Relaxed structures from a DFT study of these cases:
- bis(cyclopentadienyl)ruthenium adsorbed on a full inhibitor layer of trimethoxy(propyl)silane (bound by Si(nPr)(OMe)3 + H* → SiC5H13O2* + CH4O; 2.8 per nm²) on amorphous SiO2 with 4.1 OH per nm²
- the reaction O-[C5H13O2Si]* + RuCp2 → O-Ru(C5H5)* + [C5H13O2Si]C5H5 (RuCp2 = bis(cyclopentadienyl)ruthenium) at a full inhibitor layer of trimethoxy(propyl)silane (bound by Si(nPr)(OMe)3 + H* → SiC5H13O2* + CH4O; 2.8 per nm²) on amorphous SiO2 with 4.1 OH per nm²
- the reaction O-H* + RuCp2 → O-Ru(C5H5)* + CpH (RuCp2 = bis(cyclopentadienyl)ruthenium) at a full inhibitor layer of trimethoxy(propyl)silane (bound by Si(nPr)(OMe)3 + H* → SiC5H13O2* + CH4O; 2.8 per nm²) on amorphous SiO2 with 4.1 OH per nm²
- bis(cyclopentadienyl)ruthenium adsorbed on a full inhibitor layer of trimethoxy(propyl)silane (bound by Si(nPr)(OMe)3 + H* → SiC5H13O2* + CH4O; 2.8 per nm²), less one molecule per cell, on amorphous SiO2 with 4.1 OH per nm²
- the reaction O-H* + RuCp2 → O-Ru(C5H5)* + CpH (RuCp2 = bis(cyclopentadienyl)ruthenium) at a full inhibitor layer of trimethoxy(propyl)silane (bound by Si(nPr)(OMe)3 + H* → SiC5H13O2* + CH4O; 2.8 per nm²), less one molecule per cell, on amorphous SiO2 with 4.1 OH per nm²
- the reaction O-[C5H13O2Si]* + RuCp2 → O-Ru(C5H5)* + [C5H13O2Si]C5H5 (RuCp2 = bis(cyclopentadienyl)ruthenium) at a full inhibitor layer of trimethoxy(propyl)silane (bound by Si(nPr)(OMe)3 + H* → SiC5H13O2* + CH4O; 2.8 per nm²), less one molecule per cell, on amorphous SiO2 with 4.1 OH per nm²

They can include metastable forms and reference structures, such as a clean host or a free molecule. Learned potentials proposed many of the starting structures, and made any amorphous part.

A slab (C25H58O66RuSi32), relaxed in r2SCAN+rVV10 with the first 34 atoms held:
182
Lattice="12.0481 0 0 -0.1842 12.0409 0 0 0 30" pbc="T T F"
H 6.495 8.504 6
H 1.397 2.37 6.221
H 5.891 4.253 6.189
H 11.44 11.547 6.235
O 0.269 11.591 6.618
O 0.771 2.226 6.933
O 8.161 3.645 7.092
H 10.633 4.226 7.212
Si 6.606 3.958 7.436
Si 6.571 8.685 7.449
Si 0.771 0.764 7.654
O 7.192 10.182 7.744
H 2.94 4.14 7.884
Si 9.444 3.98 8.027
O 5.941 2.668 8.148
O 7.549 7.546 8.092
O 5.076 8.57 8.086
O 2.237 0.405 8.21
O 6.488 5.182 8.481
O 9.145 0.083 8.704
O 11.695 0.874 8.784
O 9.067 5.368 8.81
O 3.884 10.753 8.875
O 9.703 2.679 8.951
Si 7.654 6.183 8.968
Si 7.948 10.878 9.001
Si 3.326 0.06 9.346
Si 10.2 1.178 9.301
Si 4.285 9.267 9.312
O 8.806 9.659 9.647
O 2.968 8.441 9.835
O 6.863 11.426 10.101
O 5.329 9.28 10.562
O 2.308 11.819 10.685
Si 3.018 4.305 9.332
O 3.014 5.897 9.5
O 4.473 1.163 9.662
Si 5.367 2.512 9.664
O 4.381 3.74 9.995
O 1.792 3.606 10.131
O 7.308 6.46 10.525
Si 2.831 7.035 10.601
O 6.557 2.624 10.775
O 10.357 1.081 10.899
Si 9.193 9.474 11.22
O 1.388 6.799 11.318
O 10.673 10.022 11.49
O 11.762 3.252 11.591
O 4.108 7.066 11.62
Si 1.33 3.33 11.66
O 9.005 7.958 11.736
Si 7.117 11.487 11.711
O 9.089 3.178 11.774
Si 10.489 2.323 11.928
Si 4.961 8.432 11.929
O 7.979 0.863 12.032
Si 7.634 2.432 11.975
Si 7.648 7.096 11.97
Si 1.989 0.314 12.117
O 8.162 10.342 12.097
O 2.019 1.947 12.184
O 0.283 11.898 12.314
O 6.393 7.984 12.526
O 1.751 4.59 12.622
O 5.878 11.329 12.74
Si 1.196 6.121 12.795
Si 11.405 10.668 12.78
O 4.001 9.307 12.882
O 7.893 5.975 13.091
O 0.307 9.455 13.288
O 2.706 11.644 13.254
O 10.687 1.816 13.43
O 7.161 2.845 13.45
O 11.78 6.033 13.498
H 9.283 3.938 13.595
H 4.901 3.133 13.653
O 1.948 7.231 13.731
H 4.856 5.782 13.785
O 10.332 11.282 13.839
Si 3.356 10.337 13.957
Si 1.155 8.546 14.324
Si 5.917 11.438 14.385
Si 10.232 0.709 14.529
C 4.504 3.71 14.47
O 9.329 4.316 14.483
C 4.468 5.109 14.537
Si 8.573 5.744 14.546
H 1.494 2.382 14.552
O 6.146 0.929 14.831
O 9.7 6.888 14.83
O 8.708 1.092 14.891
Si 7.354 2.032 14.896
H -0.049 3.226 14.868
O 2.315 9.509 14.893
O 4.512 10.851 14.936
Si 11.28 6.573 14.977
O 7.095 10.545 15.023
C 0.965 3.057 15.231
H 1.488 4.008 15.246
O 0.062 7.936 15.344
H 9.886 9.356 15.363
H 5.524 8.09 15.522
C 3.976 3.177 15.699
O 11.134 0.797 15.849
C 3.891 5.495 15.789
O 7.487 5.833 15.768
H 3.821 2.133 15.926
O 7.208 2.973 16.143
H 3.677 6.504 16.104
O 11.589 5.543 16.174
H 7.588 6.624 16.324
Ru 5.617 4.293 16.358
C 10.074 9.625 16.4
H 10.399 3.176 16.499
C 3.547 4.296 16.491
H 10.991 10.212 16.452
O 1.221 11.896 16.461
O 0.95 2.535 16.557
C 5.692 8.257 16.591
Si 7.44 10.218 16.6
O 7.056 8.624 16.826
Si 0.343 1.049 16.853
H 4.998 9.028 16.941
O 9.007 10.42 16.916
H 10.185 8.717 16.987
H 2.75 10.648 16.982
H 5.494 7.331 17.127
H 3.301 0.328 17.192
H 9.047 4.038 17.243
H 1.847 7.279 17.272
C 2.337 11.606 17.293
H 6.996 0.349 17.404
C 9.932 3.436 17.446
H 3.034 4.227 17.439
H 5.448 11.317 17.548
C 6.529 11.379 17.726
Si 11.37 5.59 17.802
H 9.617 2.527 17.957
O 10.197 6.729 17.981
H 0.665 8.173 18.179
O 10.865 4.128 18.29
C 1.446 7.411 18.282
H 2.047 11.538 18.347
H 7.483 2.523 18.435
C 5.61 3.642 18.439
C 5.567 5.061 18.398
H 4.667 5.656 18.506
H 10.258 11.5 18.536
H 4.732 3.025 18.598
C 11.99 0.957 18.656
H 1.573 5.28 18.714
C 0.831 6.084 18.751
H 2.964 8.864 18.835
H 11.353 1.803 18.924
C 6.867 5.558 18.861
H 7.148 6.605 18.874
H 11.84 10.842 18.869
H 9.105 8.125 18.99
C 6.923 3.229 19.054
C 11.172 11.679 19.108
H 0.878 1.134 19.203
C 7.647 4.528 19.235
C 9.892 7.397 19.195
C 2.538 7.929 19.208
C 6.827 11.212 19.223
H 3.352 7.207 19.308
H 6.635 9.048 19.335
H 7.91 11.225 19.382
H 8.675 4.593 19.567
H 10.764 7.935 19.582
H 5.148 9.922 19.693
H 6.614 0.038 19.762
H 0.542 6.161 19.807
C 6.234 9.941 19.819
H 6.748 2.737 20.022
H 9.537 6.7 19.959
H 2.144 8.117 20.21
C 10.852 11.664 20.598
H 10.347 0.433 20.851
H 6.444 9.867 20.888
H 10.387 10.722 20.9
H 11.755 11.802 21.199

A slab (C20H52O66RuSi32), relaxed in r2SCAN+rVV10 with the first 34 atoms held:
171
Lattice="12.0481 0 0 -0.1842 12.0409 0 0 0 30" pbc="T T F"
H 6.495 8.504 6
H 1.397 2.37 6.221
H 5.891 4.253 6.189
H 11.44 11.547 6.235
O 0.269 11.591 6.618
O 0.771 2.226 6.933
O 8.161 3.645 7.092
H 10.633 4.226 7.212
Si 6.606 3.958 7.436
Si 6.571 8.685 7.449
Si 0.771 0.764 7.654
O 7.192 10.182 7.744
H 2.94 4.14 7.884
Si 9.444 3.98 8.027
O 5.941 2.668 8.148
O 7.549 7.546 8.092
O 5.076 8.57 8.086
O 2.237 0.405 8.21
O 6.488 5.182 8.481
O 9.145 0.083 8.704
O 11.695 0.874 8.784
O 9.067 5.368 8.81
O 3.884 10.753 8.875
O 9.703 2.679 8.951
Si 7.654 6.183 8.968
Si 7.948 10.878 9.001
Si 3.326 0.06 9.346
Si 10.2 1.178 9.301
Si 4.285 9.267 9.312
O 8.806 9.659 9.647
O 2.968 8.441 9.835
O 6.863 11.426 10.101
O 5.329 9.28 10.562
O 2.308 11.819 10.685
Si 3.02 4.303 9.332
O 3.016 5.896 9.5
O 4.472 1.163 9.662
Si 5.367 2.512 9.66
O 4.385 3.741 9.995
O 1.799 3.598 10.133
O 7.305 6.459 10.523
Si 2.832 7.034 10.601
O 6.571 2.624 10.75
O 10.369 1.09 10.898
Si 9.188 9.481 11.224
O 1.39 6.791 11.319
O 10.663 10.029 11.515
O 11.766 3.269 11.585
O 4.107 7.066 11.622
Si 1.335 3.327 11.662
O 9.008 7.961 11.729
Si 7.115 11.498 11.713
O 9.092 3.182 11.79
Si 10.499 2.332 11.926
Si 4.968 8.427 11.931
O 8.001 0.867 12.005
Si 7.634 2.431 11.958
Si 7.655 7.096 11.962
Si 1.991 0.306 12.121
O 8.145 10.339 12.101
O 2.007 1.939 12.192
O 0.294 11.87 12.328
O 6.4 7.976 12.525
O 1.774 4.584 12.621
Si 1.213 6.113 12.798
Si 11.402 10.658 12.81
O 5.88 11.384 12.754
O 4.025 9.309 12.894
O 7.93 5.972 13.073
O 0.272 9.428 13.337
O 2.718 11.639 13.252
O 10.717 1.826 13.426
O 7.107 2.827 13.418
O 11.806 6.009 13.515
H 9.31 3.916 13.586
O 1.966 7.233 13.722
H 4.493 2.998 13.894
H 4.292 5.693 13.904
O 10.348 11.296 13.873
Si 3.365 10.336 13.962
Si 1.163 8.528 14.346
Si 5.915 11.46 14.402
Si 10.235 0.734 14.529
O 9.366 4.309 14.469
Si 8.622 5.739 14.516
H 1.681 2.361 14.704
O 8.694 1.091 14.831
H 0.129 3.239 14.843
C 4.29 3.611 14.759
C 4.184 5.05 14.766
O 9.736 6.88 14.831
O 6.147 0.94 14.9
Si 7.356 2.042 14.867
O 2.318 9.51 14.894
O 4.514 10.859 14.947
Si 11.31 6.53 15.001
O 7.094 10.545 15.005
C 1.099 3.061 15.311
H 1.641 4.001 15.367
O 0.113 7.876 15.388
H 9.98 9.285 15.383
H 5.458 7.994 15.598
O 7.518 5.836 15.735
O 11.081 0.882 15.877
Ru 5.777 4.38 15.971
C 4.111 3.142 16.1
O 7.309 3.069 16.058
C 3.906 5.467 16.099
H 7.488 6.72 16.149
O 11.566 5.464 16.176
H 4.148 2.112 16.421
H 3.742 6.481 16.427
C 10.137 9.609 16.409
H 11.034 10.228 16.45
O 1.134 11.921 16.516
O 0.931 2.568 16.638
C 5.715 8.213 16.639
Si 7.472 10.173 16.562
O 7.101 8.565 16.743
H 9.737 3.17 16.826
Si 0.279 1.098 16.903
C 3.912 4.298 16.927
O 9.036 10.394 16.86
H 2.798 10.809 16.932
H 10.262 8.736 17.046
H 5.063 9.011 17.004
H 5.55 7.32 17.241
H 1.741 7.238 17.293
C 2.21 11.602 17.391
H 7.091 0.264 17.467
H 3.044 0.427 17.561
H 5.496 11.289 17.557
H 8.773 4.355 17.713
C 6.577 11.294 17.74
C 9.542 3.586 17.813
Si 11.369 5.5 17.809
H 3.792 4.285 18.001
O 10.284 6.721 17.985
O 10.742 4.12 18.384
H 1.597 5.008 18.442
C 1.541 7.181 18.366
H 1.839 11.249 18.359
H 9.168 2.799 18.469
H 10.081 11.627 18.542
H 0.822 7.984 18.568
C 11.875 1.011 18.691
C 0.909 5.823 18.692
H 11.262 1.883 18.933
H 3.575 6.673 18.932
H 3.261 8.41 18.876
H 11.621 10.893 18.891
H 8.892 7.79 19.023
C 2.826 7.443 19.139
C 10.994 11.761 19.128
C 9.714 7.101 19.226
C 6.866 11.048 19.229
H 0.754 1.153 19.263
H 6.524 8.899 19.264
H 7.948 10.978 19.381
H 5.102 9.864 19.664
H 0.725 5.74 19.77
H 9.325 6.232 19.767
C 6.188 9.801 19.781
H 6.535 11.918 19.805
H 10.449 7.611 19.859
H 2.646 7.44 20.217
C 10.657 11.751 20.614
H 6.398 9.674 20.845
H 10.186 0.548 20.866
H 10.149 10.829 20.906
H 11.56 11.845 21.223

A slab (C15H48O66Si32), relaxed in r2SCAN+rVV10 with the first 34 atoms held:
161
Lattice="12.0481 0 0 -0.1842 12.0409 0 0 0 30" pbc="T T F"
H 6.495 8.504 6
H 1.397 2.37 6.221
H 5.891 4.253 6.189
H 11.44 11.547 6.235
O 0.269 11.591 6.618
O 0.771 2.226 6.933
O 8.161 3.645 7.092
H 10.633 4.226 7.212
Si 6.606 3.958 7.436
Si 6.571 8.685 7.449
Si 0.771 0.764 7.654
O 7.192 10.182 7.744
H 2.94 4.14 7.884
Si 9.444 3.98 8.027
O 5.941 2.668 8.148
O 7.549 7.546 8.092
O 5.076 8.57 8.086
O 2.237 0.405 8.21
O 6.488 5.182 8.481
O 9.145 0.083 8.704
O 11.695 0.874 8.784
O 9.067 5.368 8.81
O 3.884 10.753 8.875
O 9.703 2.679 8.951
Si 7.654 6.183 8.968
Si 7.948 10.878 9.001
Si 3.326 0.06 9.346
Si 10.2 1.178 9.301
Si 4.285 9.267 9.312
O 8.806 9.659 9.647
O 2.968 8.441 9.835
O 6.863 11.426 10.101
O 5.329 9.28 10.562
O 2.308 11.819 10.685
Si 3.011 4.297 9.33
O 2.995 5.889 9.495
O 4.472 1.163 9.663
Si 5.363 2.515 9.663
O 4.381 3.745 9.99
O 1.795 3.573 10.123
O 7.326 6.451 10.528
Si 2.835 7.032 10.594
O 6.548 2.628 10.78
O 10.339 1.085 10.899
Si 9.195 9.479 11.217
O 1.39 6.825 11.306
O 11.74 3.268 11.548
O 10.668 10.044 11.477
O 4.117 7.047 11.604
Si 1.311 3.326 11.652
O 9.026 7.964 11.729
Si 7.108 11.478 11.717
O 9.057 3.164 11.832
Si 10.481 2.333 11.917
Si 4.979 8.403 11.922
O 7.962 0.857 12.034
Si 7.596 2.421 11.998
Si 7.685 7.081 11.972
Si 1.985 0.315 12.114
O 8.16 10.339 12.101
O 1.983 1.946 12.209
O 0.288 11.878 12.312
O 6.412 7.954 12.515
O 1.735 4.598 12.588
Si 1.177 6.123 12.765
Si 11.415 10.646 12.775
O 5.89 11.321 12.777
O 4.008 9.278 12.877
O 8.013 5.966 13.073
O 2.71 11.631 13.238
O 0.298 9.413 13.257
O 10.739 1.824 13.41
O 11.732 6.074 13.405
O 7.058 2.777 13.48
H 9.353 3.827 13.624
O 1.927 7.203 13.743
Si 3.334 10.307 13.932
O 10.372 11.268 13.864
Si 1.125 8.52 14.325
Si 5.912 11.34 14.426
Si 10.271 0.717 14.492
O 9.303 4.177 14.521
Si 8.596 5.635 14.553
H 3.651 3.276 14.738
O 8.726 1.046 14.823
H 3.775 5.044 14.765
Si 7.357 1.939 14.875
H 4.332 7.41 14.902
O 2.266 9.521 14.875
O 4.473 10.809 14.939
O 6.207 0.799 14.969
Si 11.333 6.498 14.954
O 9.741 6.713 14.977
O 7.007 10.331 15.048
C 3.443 4.169 15.329
O 0.015 7.919 15.329
H 2.031 1.55 15.376
O 2.042 4.231 15.559
H 9.977 9.234 15.612
O 7.428 5.572 15.666
O 11.147 0.903 15.817
H 6.962 6.421 15.849
C 4.715 7.581 15.91
O 6.108 7.881 15.854
O 11.857 5.431 16.039
H 2.282 11.989 16.033
H 7.274 3.821 16.106
O 7.193 2.854 16.176
C 2.315 1.002 16.278
H 4.011 4.11 16.262
Si 6.845 9.279 16.306
H 4.148 8.393 16.366
H 4.573 6.673 16.495
C 9.51 9.464 16.566
H 9.335 10.541 16.615
H 3.255 1.408 16.655
Si 1.261 5.071 16.712
O 8.304 8.731 16.718
O -0.033 10.839 16.861
O 2.144 6.43 16.99
Si 11.932 0.39 17.141
O 1.318 1.149 17.289
H 10.185 9.178 17.37
H 4.953 10.407 17.386
H 0.6 9.01 17.484
H 9.005 0.654 17.716
C 5.947 10.084 17.714
H 1.8 10.306 17.681
C 0.736 10.055 17.757
H 6.481 11.009 17.969
H 0.33 3.309 18.054
H 2.589 8.094 18.09
H 2.801 3.007 18.248
C 2.38 7.035 18.248
C 0.979 4.155 18.289
C 9.476 0.344 18.656
C 10.948 0.776 18.663
H 3.25 6.587 18.737
H 5.371 8.235 18.68
H 9.229 11.293 18.69
H 10.995 1.865 18.788
H 0.418 10.194 18.798
H 1.52 6.949 18.919
C 2.259 3.639 18.956
H 0.412 4.788 18.983
C 5.827 9.192 18.956
H 2.924 4.475 19.195
H 6.827 8.948 19.328
H 11.456 0.367 19.545
H 3.993 10.064 19.714
H 7.648 0.612 19.802
C 8.692 0.932 19.822
H 8.703 2.024 19.782
H 1.358 1.975 19.992
C 5.005 9.842 20.062
C 1.98 2.841 20.222
H 5.454 10.787 20.376
H 2.904 2.481 20.681
H 9.121 0.626 20.779
H 4.927 9.198 20.94
H 1.453 3.451 20.96

A slab (C25H58O66RuSi32), relaxed in r2SCAN+rVV10 with the first 34 atoms held:
182
Lattice="12.0481 0 0 -0.1842 12.0409 0 0 0 30" pbc="T T F"
H 6.495 8.504 6
H 1.397 2.37 6.221
H 5.891 4.253 6.189
H 11.44 11.547 6.235
O 0.269 11.591 6.618
O 0.771 2.226 6.933
O 8.161 3.645 7.092
H 10.633 4.226 7.212
Si 6.606 3.958 7.436
Si 6.571 8.685 7.449
Si 0.771 0.764 7.654
O 7.192 10.182 7.744
H 2.94 4.14 7.884
Si 9.444 3.98 8.027
O 5.941 2.668 8.148
O 7.549 7.546 8.092
O 5.076 8.57 8.086
O 2.237 0.405 8.21
O 6.488 5.182 8.481
O 9.145 0.083 8.704
O 11.695 0.874 8.784
O 9.067 5.368 8.81
O 3.884 10.753 8.875
O 9.703 2.679 8.951
Si 7.654 6.183 8.968
Si 7.948 10.878 9.001
Si 3.326 0.06 9.346
Si 10.2 1.178 9.301
Si 4.285 9.267 9.312
O 8.806 9.659 9.647
O 2.968 8.441 9.835
O 6.863 11.426 10.101
O 5.329 9.28 10.562
O 2.308 11.819 10.685
Si 3.015 4.311 9.339
O 2.987 5.9 9.533
O 4.475 1.165 9.668
Si 5.371 2.517 9.67
O 4.388 3.749 9.991
O 1.798 3.597 10.141
O 7.302 6.461 10.519
Si 2.812 7.046 10.635
O 6.565 2.629 10.792
O 10.365 1.088 10.901
Si 9.194 9.462 11.21
O 1.394 6.802 11.396
O 10.689 9.991 11.414
O 11.756 3.275 11.589
O 4.102 7.079 11.638
Si 1.326 3.351 11.673
O 9.01 7.951 11.728
Si 7.125 11.483 11.712
O 9.104 3.146 11.866
Si 4.974 8.428 11.931
O 8.007 0.852 12.014
Si 10.525 2.304 11.955
Si 7.634 2.413 11.998
Si 7.659 7.082 11.965
Si 1.979 0.339 12.094
O 8.169 10.335 12.099
O 1.996 1.962 12.21
O 0.281 11.893 12.246
O 6.406 7.975 12.522
O 1.766 4.586 12.644
Si 11.467 10.61 12.681
O 5.897 11.385 12.768
Si 1.221 6.114 12.89
O 4.041 9.341 12.887
O 7.939 5.942 13.051
O 0.416 9.422 13.13
O 2.7 11.67 13.218
O 10.827 1.77 13.444
O 7.118 2.743 13.496
H 9.433 3.937 13.56
O 11.843 6.001 13.651
O 1.995 7.245 13.788
O 10.402 11.196 13.762
Si 3.335 10.364 13.926
H 3.533 3.372 14.083
Si 1.163 8.568 14.293
H 4.46 4.839 14.449
Si 5.895 11.368 14.413
Si 10.367 0.607 14.482
O 9.387 4.27 14.466
Si 8.641 5.71 14.502
H 4.578 7.636 14.711
O 8.834 0.998 14.826
O 9.702 6.899 14.786
Si 7.475 1.908 14.875
C 3.882 4.019 14.888
H 9.207 9.465 14.949
O 2.28 9.582 14.866
O 4.435 10.934 14.938
O 6.313 0.789 15.023
O 6.887 10.241 14.985
Si 11.285 6.633 15.101
O 0.011 8.07 15.283
H 2.094 0.265 15.365
H 4.535 3.438 15.545
O 2.749 4.533 15.581
H 0.258 3.063 15.668
O 7.546 5.591 15.692
O 11.256 0.576 15.818
H 2.342 1.956 15.82
C 4.774 7.571 15.781
H 7.052 6.413 15.92
C 9.364 9.615 16.013
H 7.46 3.817 16.067
H 4.554 6.564 16.12
O 6.153 7.846 16.051
C 2.367 0.926 16.188
O 7.384 2.851 16.165
H 9.405 10.687 16.221
H 4.116 8.261 16.313
H 10.305 9.166 16.296
O 11.504 5.812 16.43
Si 6.781 9.338 16.354
H 3.382 0.681 16.506
H 9.91 2.963 16.734
C 0.012 3.283 16.697
O 8.311 9.027 16.778
O 0.13 10.503 16.836
H 5.642 4.663 16.988
Si 0.025 0.051 17.133
C 10.822 3.237 17.243
Si 2.546 4.674 17.196
H 8.851 0.645 17.316
O 1.48 0.779 17.286
H 0.958 8.732 17.421
H 2.085 10.109 17.425
O 2.462 6.286 17.536
H 5.994 11.299 17.52
C 1.061 9.794 17.644
H 4.777 10.057 17.601
C 1.01 3.719 17.705
C 5.855 10.226 17.699
H 4.113 2.903 17.866
C 5.315 4.693 18.028
H 1.487 2.782 18.057
C 3.982 3.954 18.158
H 8.426 7.199 18.216
H 10.539 8.872 18.169
H 5.182 5.754 18.264
C 8.781 0.633 18.405
Ru 11.031 5.99 18.39
C 10.88 3.745 18.591
H 7.78 0.292 18.674
H 8.876 1.668 18.739
H 6.545 3.049 18.713
H 7.376 4.599 18.69
H 0.867 9.955 18.711
H 9.561 10.767 18.658
C 11.277 0.261 18.794
H 6.252 7.708 18.844
C 10.409 8.018 18.812
C 0.153 4.145 18.872
C 6.419 4.116 18.905
C 2.555 6.734 18.874
C 9.281 7.155 18.87
H 2.535 7.826 18.872
C 9.666 11.791 19.031
H 11.35 1.314 19.081
C 6.322 9.864 19.118
H 3.678 3.912 19.215
H 7.411 9.939 19.177
H 10.109 3.578 19.332
H 3.488 6.41 19.347
H 1.71 6.373 19.47
C 5.888 8.467 19.541
H 11.782 11.774 19.467
H 4.799 8.392 19.563
C 11.352 7.542 19.792
H 5.921 10.595 19.828
H 0.562 4.194 19.875
C 9.508 6.182 19.898
H 6.19 4.253 19.966
H 0.269 7.977 20.001
H 9.489 11.73 20.111
H 8.834 5.383 20.165
C 10.775 6.435 20.487
H 6.266 8.213 20.533
H 11.236 5.868 21.281

A slab (C15H40O64RuSi31), relaxed in r2SCAN+rVV10 with the first 34 atoms held:
151
Lattice="12.0481 0 0 -0.1842 12.0409 0 0 0 30" pbc="T T F"
H 6.495 8.504 6
H 1.397 2.37 6.221
H 5.891 4.253 6.189
H 11.44 11.547 6.235
O 0.269 11.591 6.618
O 0.771 2.226 6.933
O 8.161 3.645 7.092
H 10.633 4.226 7.212
Si 6.606 3.958 7.436
Si 6.571 8.685 7.449
Si 0.771 0.764 7.654
O 7.192 10.182 7.744
H 2.94 4.14 7.884
Si 9.444 3.98 8.027
O 5.941 2.668 8.148
O 7.549 7.546 8.092
O 5.076 8.57 8.086
O 2.237 0.405 8.21
O 6.488 5.182 8.481
O 9.145 0.083 8.704
O 11.695 0.874 8.784
O 9.067 5.368 8.81
O 3.884 10.753 8.875
O 9.703 2.679 8.951
Si 7.654 6.183 8.968
Si 7.948 10.878 9.001
Si 3.326 0.06 9.346
Si 10.2 1.178 9.301
Si 4.285 9.267 9.312
O 8.806 9.659 9.647
O 2.968 8.441 9.835
O 6.863 11.426 10.101
O 5.329 9.28 10.562
O 2.308 11.819 10.685
Si 3.024 4.302 9.326
O 3.056 5.897 9.455
O 4.475 1.157 9.661
Si 5.363 2.509 9.66
O 4.38 3.733 9.996
O 1.796 3.617 10.135
O 7.314 6.458 10.523
Si 2.86 7.02 10.568
O 6.555 2.616 10.765
O 10.333 1.083 10.903
O 1.406 6.782 11.238
Si 9.193 9.473 11.219
O 11.728 3.26 11.533
O 10.657 10.05 11.499
O 4.129 7.039 11.592
Si 1.299 3.331 11.651
O 9.018 7.959 11.727
Si 7.103 11.465 11.718
O 9.044 3.152 11.849
Si 10.474 2.33 11.923
Si 4.972 8.403 11.919
O 7.956 0.845 12.037
Si 7.582 2.405 11.996
Si 7.672 7.083 11.968
Si 1.984 0.308 12.12
O 8.156 10.329 12.105
O 1.968 1.943 12.198
O 0.291 11.859 12.321
O 6.406 7.963 12.521
O 1.686 4.591 12.622
Si 1.142 6.137 12.71
Si 11.399 10.65 12.803
O 5.891 11.298 12.784
O 3.984 9.271 12.861
O 7.979 5.956 13.06
O 2.709 11.624 13.248
O 11.673 6.181 13.263
O 0.226 9.401 13.331
O 10.75 1.841 13.426
O 7.003 2.753 13.463
H 9.29 3.824 13.592
O 1.916 7.202 13.684
Si 3.312 10.284 13.935
O 10.371 11.305 13.889
Si 1.099 8.474 14.336
Si 5.903 11.307 14.431
Si 10.244 0.749 14.51
O 9.223 4.147 14.5
Si 8.577 5.633 14.536
H 1.076 3.119 14.737
O 8.692 1.061 14.806
Si 7.31 1.931 14.862
Si 11.329 6.409 14.883
O 9.729 6.705 14.934
H 4.489 7.471 14.857
O 2.249 9.483 14.869
O 4.471 10.756 14.938
O 6.183 0.769 14.978
O 7 10.311 15.074
H 9.634 9.224 15.221
O 0.054 7.8 15.363
H 2.431 2.423 15.674
C 1.61 3.138 15.684
O 11.857 5.166 15.698
O 7.413 5.589 15.66
O 11.033 0.92 15.899
H 1.977 4.143 15.858
H 6.977 6.448 15.875
C 4.766 7.603 15.904
H 7.176 3.83 16.034
O 6.162 7.893 16
O 7.133 2.864 16.15
O 1.427 0.269 16.329
H 3.481 0.452 16.278
H 4.162 8.4 16.336
C 9.553 9.454 16.281
H 4.57 6.674 16.441
Si 6.875 9.328 16.392
H 9.561 10.537 16.414
O 0.698 2.807 16.77
O 8.369 8.884 16.833
H 10.407 9.021 16.798
Si 0.221 1.212 16.899
C 2.692 0.171 16.975
H 2.668 11.177 17.284
Ru 11.336 4.435 17.478
H 4.925 10.285 17.531
H 8.516 4.711 17.624
H 9.342 0.319 17.826
C 5.988 10.19 17.776
H 6.373 11.218 17.792
H 2.761 0.818 17.856
H 10.014 6.921 17.938
C 9.408 4.785 18.223
H 11.2 10.806 18.156
C 10.211 5.956 18.382
H 6.003 7.45 18.616
C 11.929 0.804 18.671
H 8.837 10.912 18.787
C 9.405 11.842 18.758
C 10.901 11.576 18.874
H 9.605 2.715 19.046
C 9.999 3.717 18.982
H 4.457 8.2 19.024
H 0.871 0.669 19.123
H 11.481 1.644 19.198
C 11.331 5.591 19.207
C 6.154 9.55 19.163
C 5.519 8.169 19.281
H 7.217 9.475 19.406
H 0.099 6.239 19.491
H 9.244 0.428 19.585
C 11.18 4.215 19.598
H 5.714 10.214 19.914
H 11.109 11.157 19.863
H 11.868 3.661 20.219
H 5.604 7.785 20.299

A molecule (C10H18O2Si), relaxed in r2SCAN+rVV10:
31
C10H18O2Si
Si -0.155 -0.114 -0.392
C 2.359 -2.234 -0.972
C 1.376 -2.491 0.164
C -0.035 -1.952 -0.111
H 3.328 -2.69 -0.762
H 1.987 -2.647 -1.912
H 2.517 -1.165 -1.127
H 1.318 -3.567 0.355
H 1.765 -2.042 1.084
H -0.451 -2.439 -1.002
H -0.705 -2.225 0.712
C 0.954 0.621 1.991
O 0.835 0.741 0.585
H 0.437 -0.265 2.375
H 0.524 1.5 2.474
H 2.013 0.549 2.249
C 0.974 1.405 -2.323
O 0.323 0.211 -1.92
H 2.039 1.359 -2.082
H 0.858 1.506 -3.402
H 0.55 2.285 -1.832
C -1.984 0.419 -0.205
C -2.038 1.865 -0.502
C -2.264 2.539 0.657
C -2.442 1.59 1.727
C -2.326 0.33 1.23
H -2.52 -0.246 -0.889
H -1.881 2.29 -1.482
H -2.301 3.614 0.769
H -2.632 1.849 2.76
H -2.421 -0.594 1.783
